Relaxed crystal structures

Cs2KCrCl6 (Fm-3m), relaxed in r2SCAN+U:
{"group": "Fm-3m", "cell": {"a": 10.684}, "sites": [["Cs", "8c", 0.25, 0.25, 0.25], ["K", "4a", 0, 0, 0], ["Cr", "4b", 0.5, 0.5, 0.5], ["Cl", "24e", 0.2787, 0, 0]]}

CsCrCl3 (C2/c), relaxed in r2SCAN+U:
{"group": "C2/c", "cell": {"a": 7.371, "b": 12.478, "c": 6.262, "beta": 91.84}, "sites": [["Cs", "4e", 0, 0.3371, 0.25], ["Cr", "4a", 0, 0, 0], ["Cl", "4e", 0, 0.8499, 0.25], ["Cl", "8f", 0.2387, 0.0831, 0.2111]]}

Cs2CrCl5 (P4/mmm), relaxed in r2SCAN+U:
{"group": "P4/mmm", "cell": {"a": 7.45, "c": 4.859}, "sites": [["Cs", "2e", 0, 0.5, 0.5], ["Cr", "1a", 0, 0, 0], ["Cl", "1b", 0, 0, 0.5], ["Cl", "4j", 0.2232, 0.2232, 0]]}

CrCl (Fm-3m), relaxed in r2SCAN+U:
{"group": "Fm-3m", "cell": {"a": 5.459}, "sites": [["Cr", "4a", 0, 0, 0], ["Cl", "4b", 0.5, 0.5, 0.5]]}

KCrCl2 (I4/mcm), relaxed in r2SCAN+U:
{"group": "I4/mcm", "cell": {"a": 7.446, "c": 6.999}, "sites": [["K", "4a", 0, 0, 0.25], ["Cr", "4b", 0, 0.5, 0.25], ["Cl", "8h", 0.176, 0.676, 0]]}

CrCl (P2/c), relaxed in r2SCAN+U:
{"group": "P2/c", "cell": {"a": 8.577, "b": 3.362, "c": 6.061, "beta": 101.99}, "sites": [["Cr", "4g", 0.127, 0.2081, 0.1189], ["Cl", "4g", 0.2998, 0.2582, 0.8503]]}
